Relaxed structures: Fm-3m TaN(100) on Fm-3m TiN(100)

5 cells of TaN(100) on 5 of TiN(100), with [03-1] along [01-3]; the film is strained by −3.5% and −3.5% in the plane and +2.0% along its normal. The learned potential PET-MAD placed the film on the substrate, for up to three pairs of terminations. DFT then relaxed up to 6 Å on each side of the interface, with the rest of the substrate held and the rest of the film rigid, and the same atoms of each slab alone.

The interface (60 N, 30 Ta and 30 Ti atoms), relaxed in r2SCAN+rVV10:
120
Lattice="2.9929 5.9858 0 -5.9858 2.9929 0 0 0 40.32" pbc="T T F"
N -5.984 2.993 7.216
N -2.991 2.993 7.216
N 0.001 2.993 7.216
N -2.991 5.985 7.216
N 0.001 5.985 7.216
Ti -1.496 1.494 7.398
Ti -4.489 4.487 7.398
Ti -1.496 4.487 7.398
Ti 1.497 4.487 7.398
Ti -1.496 7.48 7.398
N -1.497 1.495 9.379
Ti -2.995 2.991 9.399
Ti -0.002 2.991 9.399
N -4.49 4.488 9.379
N -1.497 4.488 9.379
N 1.496 4.488 9.379
Ti -2.995 5.984 9.399
Ti -0.002 5.984 9.399
Ti 2.991 5.984 9.399
N -1.497 7.481 9.379
Ti -1.499 1.496 11.479
N -2.993 2.992 11.509
N 0 2.992 11.509
Ti -4.492 4.489 11.479
Ti -1.499 4.489 11.479
Ti 1.494 4.489 11.479
N -2.993 5.984 11.509
N 0 5.985 11.509
N 2.992 5.984 11.509
Ti -1.499 7.482 11.479
N -1.5 1.498 13.59
Ti -3.001 2.98 13.639
Ti 0.004 3.006 13.639
N -4.491 4.49 13.615
N -1.496 4.488 13.59
N 1.496 4.491 13.59
Ti -2.982 5.98 13.639
Ti -0.001 5.986 13.582
Ti 2.979 5.992 13.639
N -1.499 7.48 13.59
Ti -1.522 1.482 15.704
N -5.982 2.996 15.741
N -2.997 2.999 15.741
N 0.002 2.989 15.74
Ti -1.475 4.506 15.704
Ti 1.48 4.514 15.704
N -2.999 5.984 15.741
N -0.001 5.987 15.695
Ti -1.481 7.461 15.703
Ti -4.49 4.489 15.799
N -1.517 1.48 17.816
Ti -2.974 2.862 17.772
Ti -0.021 3.127 17.772
N -1.477 4.509 17.815
N 1.477 4.511 17.815
Ti -2.861 6.006 17.77
Ti 2.861 5.967 17.773
N -1.479 7.464 17.817
N -4.49 4.491 17.975
Ti 0.001 5.989 18.278
Ta -4.485 4.498 19.975
N 0.002 5.995 20.269
N -0.494 1.806 20.787
N -4.787 2.509 20.801
Ta -0.232 3.854 20.848
N -2.494 4.195 20.801
Ta 2.137 5.757 20.849
N -4.181 6.493 20.788
Ta -2.753 2.14 20.852
Ta -2.126 6.229 20.85
Ta -0.642 1.808 23.038
Ta 1.773 3.66 23.033
Ta -2.349 4.232 23.032
Ta -1.785 8.357 23.035
Ta -0.001 6.009 23.104
N -4.488 4.51 23.45
N -2.692 2.145 23.64
N 2.115 5.705 23.648
N -2.122 6.315 23.646
N -0.309 3.896 23.657
N -0.004 6.013 25.402
N -0.598 1.816 25.45
N -4.785 2.423 25.462
N 1.789 3.611 25.457
N -2.402 4.22 25.469
Ta -2.696 2.123 25.805
Ta -0.299 3.914 25.807
Ta -4.494 4.515 25.766
Ta 2.096 5.712 25.805
Ta -2.102 6.309 25.805
Ta -0.599 1.822 27.958
Ta -4.789 2.42 27.958
Ta 1.795 3.618 27.958
Ta -2.395 4.216 27.958
Ta 0 6.012 27.958
N -2.695 2.121 28.731
N -0.301 3.917 28.731
N -4.491 4.515 28.731
N 2.093 5.712 28.731
N -2.097 6.311 28.731
N -0.605 1.817 30.724
N -4.795 2.416 30.724
N 1.79 3.613 30.724
N -2.401 4.212 30.724
N -0.006 6.008 30.724
Ta -2.7 2.115 30.873
Ta -0.305 3.911 30.873
Ta -4.495 4.51 30.873
Ta 2.089 5.707 30.873
Ta -2.101 6.305 30.873
Ta -0.604 1.818 32.901
Ta -4.794 2.416 32.901
Ta 1.79 3.613 32.901
Ta -2.4 4.212 32.901
Ta -0.006 6.008 32.901
N -2.699 2.118 33.266
N -0.304 3.914 33.266
N -4.494 4.513 33.266
N 2.09 5.71 33.266
N -2.1 6.308 33.266

The strained slab of Fm-3m TaN(100) alone (30 N and 30 Ta atoms), relaxed in r2SCAN+rVV10:
60
Lattice="2.9929 5.9858 0 -5.9858 2.9929 0 0 0 25.92" pbc="T T F"
N -0.43 1.733 6.415
N -4.62 2.331 6.421
N -2.225 4.128 6.42
N 0.168 5.924 6.428
N -4.022 6.522 6.415
Ta -2.454 2.032 6.838
Ta -0.058 3.821 6.839
Ta -4.254 4.423 6.838
Ta 2.332 5.623 6.839
Ta -1.86 6.218 6.837
Ta -0.684 1.751 9.104
Ta 1.711 3.548 9.102
Ta -2.48 4.146 9.1
Ta -0.087 5.941 9.096
Ta -1.88 8.335 9.099
N -2.769 2.051 9.717
N -0.373 3.849 9.717
N -4.564 4.445 9.718
N 2.02 5.642 9.717
N -2.168 6.242 9.717
N -0.671 1.753 11.523
N 1.723 3.548 11.524
N -2.467 4.147 11.525
N -0.073 5.943 11.528
N -1.868 8.337 11.525
Ta -2.765 2.052 11.853
Ta -0.37 3.847 11.852
Ta -4.562 4.445 11.852
Ta 2.023 5.644 11.853
Ta -2.167 6.242 11.853
Ta -0.659 1.754 13.968
Ta 1.735 3.55 13.968
Ta -2.455 4.148 13.968
Ta -0.061 5.944 13.968
Ta -1.856 8.338 13.968
N -2.756 2.053 14.741
N -0.361 3.849 14.741
N -4.551 4.447 14.741
N 2.033 5.644 14.741
N -2.157 6.243 14.741
N -0.665 1.749 16.734
N 1.729 3.545 16.734
N -2.461 4.144 16.734
N -0.066 5.94 16.734
N -1.862 8.334 16.734
Ta -2.76 2.047 16.883
Ta -0.366 3.843 16.883
Ta -4.556 4.442 16.883
Ta 2.029 5.639 16.883
Ta -2.161 6.237 16.883
Ta -0.665 1.75 18.911
Ta 1.73 3.545 18.911
Ta -2.46 4.144 18.911
Ta -0.066 5.94 18.911
Ta -1.862 8.334 18.911
N -2.759 2.05 19.276
N -0.365 3.846 19.276
N -4.555 4.445 19.276
N 2.03 5.642 19.276
N -2.16 6.24 19.276
